Relaxed point defects in ScMg2Si2 (P4/mbm)

Each is one defect in a periodic cell, named by the atoms that it adds and removes. Nearby atoms may have rearranged, and its site needn't be the most stable one. Unless it was free, the lattice is the bulk crystal's, which may come from another functional.

One interstitial N atom (Mg32NSc16Si32), relaxed in r2SCAN with the lattice free:
81
Lattice="6.8859 6.8859 7.9835 6.8859 -6.8859 -7.9835 0 27.5438 15.967" pbc="T T T"
Mg 8.078 -2.19 -4.039
Si 2.612 -0.813 -1.965
Si 9.483 -0.784 -2.038
Si 4.279 0.825 -1.966
Si 7.715 2.613 -1.965
Mg 6.896 -0.003 -1.86
Sc 9.134 1.229 -0.015
Sc 2.23 1.255 -0.015
Sc 5.646 2.232 -0.015
Sc 8.151 4.677 -0.015
Mg 6.905 6.898 1.829
Si 0.824 2.623 1.935
Si 7.715 2.613 1.934
Mg 3.45 3.451 1.945
Mg 10.336 3.451 1.913
Si 6.076 4.28 1.935
Si 9.505 6.073 1.943
Si 7.686 9.485 2.007
Mg 4.694 5.71 3.944
Mg 8.121 4.685 3.968
Mg 11.57 5.666 3.985
Mg 2.216 8.123 3.968
Mg 9.091 8.079 4.009
Mg 5.665 9.104 3.985
Mg 8.078 11.582 4.009
Si 4.281 7.716 6.01
Si 7.71 9.509 6.018
Mg 3.45 10.337 6.041
Mg 10.336 10.337 6.009
Si 6.071 11.176 6.019
Si 12.962 11.166 6.018
Si 2.619 12.959 6.01
Si 9.507 12.963 6.018
Si 7.714 16.393 6.01
Mg 6.881 6.891 6.124
Mg 6.889 13.792 6.124
Sc 5.635 9.112 7.968
Sc 8.14 11.557 7.968
Sc 11.556 12.534 7.968
Sc 4.652 12.56 7.968
Sc 9.111 15.038 7.968
Sc 2.384 15.26 7.968
Sc 5.413 16.157 7.968
Sc 8.113 18.426 7.968
Mg 6.889 13.792 9.813
Mg 6.881 20.663 9.813
Si 6.071 11.176 9.918
Si 9.507 12.963 9.919
Si 11.174 14.602 9.918
Si 7.714 16.393 9.927
Mg 10.336 17.223 9.896
Si 9.498 19.844 9.918
Si 4.303 14.573 9.991
Si 6.1 18.076 9.991
Mg 3.45 17.223 10.096
Mg 9.091 21.851 11.928
Mg 5.708 15.979 11.992
Mg 8.121 18.457 11.969
Mg 11.57 19.438 11.951
Mg 4.694 19.481 11.992
Mg 2.216 21.894 11.969
Mg 5.665 22.875 11.951
Mg 10.336 24.109 13.824
Si 11.188 21.459 13.929
Si 7.686 23.257 13.929
Si 4.288 21.488 14.002
Mg 3.45 24.109 14.024
Si 6.071 24.94 13.993
Mg 6.905 20.67 14.107
Sc 5.673 22.907 15.952
N 10.336 24.109 15.952
Sc 8.373 25.176 15.952
Sc 11.402 26.072 15.952
Sc 4.675 26.294 15.952
Mg 6.896 27.54 17.796
Si 6.071 24.94 17.91
Si 4.279 28.369 17.902
Si 11.167 28.374 17.91
Si 9.483 26.759 17.974
Mg 5.708 29.751 19.911
Si 6.1 31.848 21.913
